Relaxed crystal structures

Cs2NaCrI6 (P-3m1), relaxed in r2SCAN:
{"group": "P-3m1", "cell": {"a": 8.219, "c": 7.457}, "sites": [["Cs", "2d", "1/3", "2/3", 0.29], ["Na", "1a", 0, 0, 0], ["Cr", "1b", 0, 0, 0.5], ["I", "6i", 0.1601, 0.8399, 0.7139]]}

NaCrO2 (R-3m), relaxed in r2SCAN:
{"group": "R-3m", "cell": {"a": 2.969, "c": 15.894}, "sites": [["Na", "3a", 0, 0, 0], ["Cr", "3b", 0, 0, 0.5], ["O", "6c", 0, 0, 0.233]]}

NaCrF3 (C2/c), relaxed in r2SCAN:
{"group": "C2/c", "cell": {"a": 9.37, "b": 6.108, "c": 5.697, "beta": 126.65}, "sites": [["Na", "4e", 0, 0.2237, 0.25], ["Cr", "4c", 0.25, 0.25, 0], ["F", "4e", 0, 0.8535, 0.25], ["F", "8f", 0.2147, 0.398, 0.664]]}

NaCrVF6 (R3), relaxed in r2SCAN:
{"group": "R3", "cell": {"a": 5.448, "c": 13.396}, "sites": [["Na", "3a", 0, 0, 0.285], ["Cr", "3a", 0, 0, 0.0532], ["V", "3a", 0, 0, 0.5531], ["F", "9b", 0.0762, 0.3138, 0.1367], ["F", "9b", -0.0686, -0.3185, -0.0276]]}

Na2CrN2 (Ibam), relaxed in r2SCAN:
{"group": "Ibam", "cell": {"a": 5.498, "b": 9.566, "c": 5.016}, "sites": [["Na", "8j", 0.1166, 0.3416, 0], ["Cr", "4a", 0, 0, 0.25], ["N", "8j", 0.1827, 0.0959, 0]]}

KNaCrN2 (P-1), relaxed in r2SCAN:
{"group": "P-1", "cell": {"a": 5.11, "b": 5.928, "c": 6.044, "alpha": 112.27, "beta": 108.65, "gamma": 101.18}, "sites": [["K", "2i", 0.1271, 0.2617, 0.3737], ["Na", "2i", 0.4582, 0.9654, 0.7199], ["Cr", "2i", 0.2468, 0.4922, 0.9972], ["N", "2i", 0.145, 0.7108, 0.2507], ["N", "2i", 0.492, 0.6609, 0.8964]]}

K2NaCrAs2 (Ibam), relaxed in r2SCAN:
{"group": "Ibam", "cell": {"a": 6.728, "b": 14.856, "c": 6.536}, "sites": [["K", "8j", 0.233, 0.324, 0], ["Na", "4b", 0.5, 0, 0.25], ["Cr", "4a", 0, 0, 0.25], ["As", "8j", 0.1993, 0.0926, 0]]}

CsNaCrN2 (C2/m), relaxed in r2SCAN:
{"group": "C2/m", "cell": {"a": 12.735, "b": 5.078, "c": 5.68, "beta": 91.01}, "sites": [["Cs", "4i", 0.2457, 0, 0.2609], ["Na", "4g", 0, 0.2514, 0], ["Cr", "4h", 0, 0.2511, 0.5], ["N", "4i", 0.0703, 0, 0.6753], ["N", "4i", 0.4268, 0, 0.6757]]}

RbNaCrN2 (P-1), relaxed in r2SCAN:
{"group": "P-1", "cell": {"a": 5.142, "b": 6.14, "c": 6.262, "alpha": 110.3, "beta": 111.18, "gamma": 103.57}, "sites": [["Rb", "2i", 0.1313, 0.2567, 0.3867], ["Na", "2i", 0.4861, 0.9695, 0.7332], ["Cr", "2i", 0.2455, 0.4916, 0.9958], ["N", "2i", 0.1684, 0.683, 0.2572], ["N", "2i", 0.5169, 0.6836, 0.9335]]}
